Relaxed surfaces of BeCd3Te4 (Pmn21)

Miller indices refer to the conventional cell with roughly a = 8.8 Å, b = 7.7 Å, c = 7.3 Å. A slab's termination, or an adsorbate's site, needn't be the most stable one. Unless it was free, the lattice is the bulk crystal's, which may come from another functional.

A (100) slab (4 Be, 12 Cd and 16 Te atoms), relaxed in r2SCAN+rVV10 with the first 16 atoms held:
32
Lattice="7.3099 0 0 0 7.6736 0 0 0 30.0684" pbc="T T F"
Te 4.465 5.206 11.616
Cd 3.62 2.518 11.793
Cd 7.275 5.156 11.833
Te 0.81 2.468 12.011
Be 0.001 1.316 14.026
Te 4.856 1.35 14.026
Cd 3.651 6.477 14.026
Te 0.83 6.689 14.026
Te 0.81 2.468 16.042
Cd 7.275 5.156 16.219
Cd 3.62 2.518 16.259
Te 4.465 5.206 16.437
Te 4.485 0.985 18.452
Cd 7.306 1.196 18.452
Te 1.201 6.324 18.452
Be 3.656 6.358 18.452
Te 0.712 2.279 7.059
Te 4.373 5.345 7.452
Cd 3.253 2.876 7.921
Cd 6.988 4.662 7.93
Te 4.469 0.982 9.579
Cd 7.308 1.235 9.567
Te 1.179 6.33 9.578
Be 3.661 6.314 9.56
Te 4.488 5.183 20.427
Te 0.834 2.486 20.845
Cd 3.699 2.464 20.754
Cd 0.001 5.23 20.779
Be 7.035 0.939 22.306
Cd 3.366 6.941 22.303
Te 4.861 1.449 23.093
Te 0.743 6.629 23.094

A (110) slab (4 Be, 12 Cd and 16 Te atoms), relaxed in r2SCAN+rVV10:
32
Lattice="7.3099 0 0 0 11.715 0 0 0 24.8853" pbc="T T F"
Te 0.806 11.23 7.136
Te 4.462 8.042 7.691
Cd 3.361 10.557 7.881
Cd 7.031 8.913 8.122
Te 0.737 3.183 8.423
Be 0.144 0.91 9.033
Te 4.916 0.901 9.009
Cd 3.349 3.189 9.148
Te 1.257 7.409 9.908
Be 3.73 7.522 9.949
Cd 0.072 4.889 10.514
Te 4.557 5.258 10.535
Te 0.899 0.086 11.251
Cd 3.74 0.008 11.448
Te 4.558 9.034 11.717
Cd 0.091 9.116 11.823
Cd 3.746 4.281 13.062
Te 0.903 4.364 13.168
Cd 0.085 1.674 13.437
Te 4.554 1.596 13.634
Te 0.902 8.14 14.35
Cd 3.727 8.508 14.371
Be 0.075 5.875 14.936
Te 4.912 5.988 14.977
Cd 7.004 10.208 15.737
Te 1.261 0.781 15.877
Be 3.799 0.772 15.852
Te 4.392 10.214 16.462
Cd 3.376 4.485 16.764
Cd 7.016 2.84 17.004
Te 0.807 5.356 17.194
Te 4.461 2.167 17.749

A (120) slab (6 Be, 18 Cd and 24 Te atoms), relaxed in r2SCAN+rVV10:
48
Lattice="7.3099 0 0 0 19.2954 0 0 0 24.2864" pbc="T T F"
Te 4.892 16.698 7.05
Te 0.784 19.097 7.326
Be 7.071 17.045 7.86
Te 4.483 4.764 8.016
Cd 3.433 18.81 8.001
Te 0.84 7.997 8.422
Te 4.408 12.498 8.392
Cd 7.047 5.494 8.672
Cd 3.404 7.127 8.937
Cd 3.838 15.134 9.134
Te 0.925 15.327 9.064
Cd 6.916 12.862 9.395
Cd 0.071 0.955 9.779
Te 4.558 1.232 9.884
Te 1.273 3.518 9.924
Be 3.752 3.577 10.012
Be 0.095 8.646 10.644
Te 4.916 8.716 10.681
Cd 3.69 11.29 10.775
Te 0.868 10.97 11.023
Cd 0.074 16.242 11.617
Te 4.546 16.088 11.735
Cd 3.757 18.832 12.002
Te 0.911 18.891 12.123
Te 4.566 4.465 12.163
Cd 0.102 4.524 12.284
Te 0.891 7.269 12.552
Cd 3.729 7.114 12.669
Te 4.523 12.386 13.264
Cd 0.035 12.066 13.511
Te 1.261 14.64 13.605
Be 3.75 14.711 13.642
Be 0.097 0.484 14.275
Te 4.928 0.543 14.362
Te 0.903 2.829 14.403
Cd 3.726 3.106 14.508
Cd 3.262 10.494 14.891
Te 4.58 8.029 15.222
Cd 0.183 8.223 15.153
Cd 7.059 16.229 15.35
Cd 3.392 17.862 15.614
Te 0.753 10.859 15.894
Te 4.495 15.36 15.864
Cd 7.088 4.546 16.286
Te 0.828 18.593 16.271
Be 3.416 6.312 16.426
Te 4.439 4.26 16.96
Te 1.237 6.658 17.236

A (010) slab (4 Be, 12 Cd and 16 Te atoms), relaxed in r2SCAN+rVV10:
32
Lattice="7.3099 0 0 0 8.852 0 0 0 27.7581" pbc="T T F"
Te 4.32 4.426 7.004
Te 4.828 0 7.345
Cd 6.836 4.426 8.023
Be 6.982 0 8.192
Cd 3.781 2.235 8.649
Cd 3.781 6.617 8.649
Te 0.871 2.026 8.671
Te 0.871 6.826 8.671
Cd 0.03 2.196 11.389
Te 4.526 2.403 11.388
Te 4.526 6.449 11.388
Cd 0.03 6.656 11.389
Te 1.28 4.426 12.539
Be 3.738 4.426 12.537
Cd 3.724 0 12.673
Te 0.904 0 12.911
Te 4.559 4.426 14.847
Cd 0.069 4.426 15.085
Be 0.083 0 15.221
Te 4.935 0 15.219
Te 0.871 2.023 16.37
Cd 3.685 2.23 16.369
Cd 3.685 6.622 16.369
Te 0.871 6.829 16.37
Cd 0.126 2.191 19.11
Te 4.525 2.4 19.087
Te 4.525 6.452 19.087
Cd 0.126 6.661 19.11
Be 3.327 4.426 19.566
Cd 3.181 0 19.735
Te 1.173 4.426 20.413
Te 0.666 0 20.754
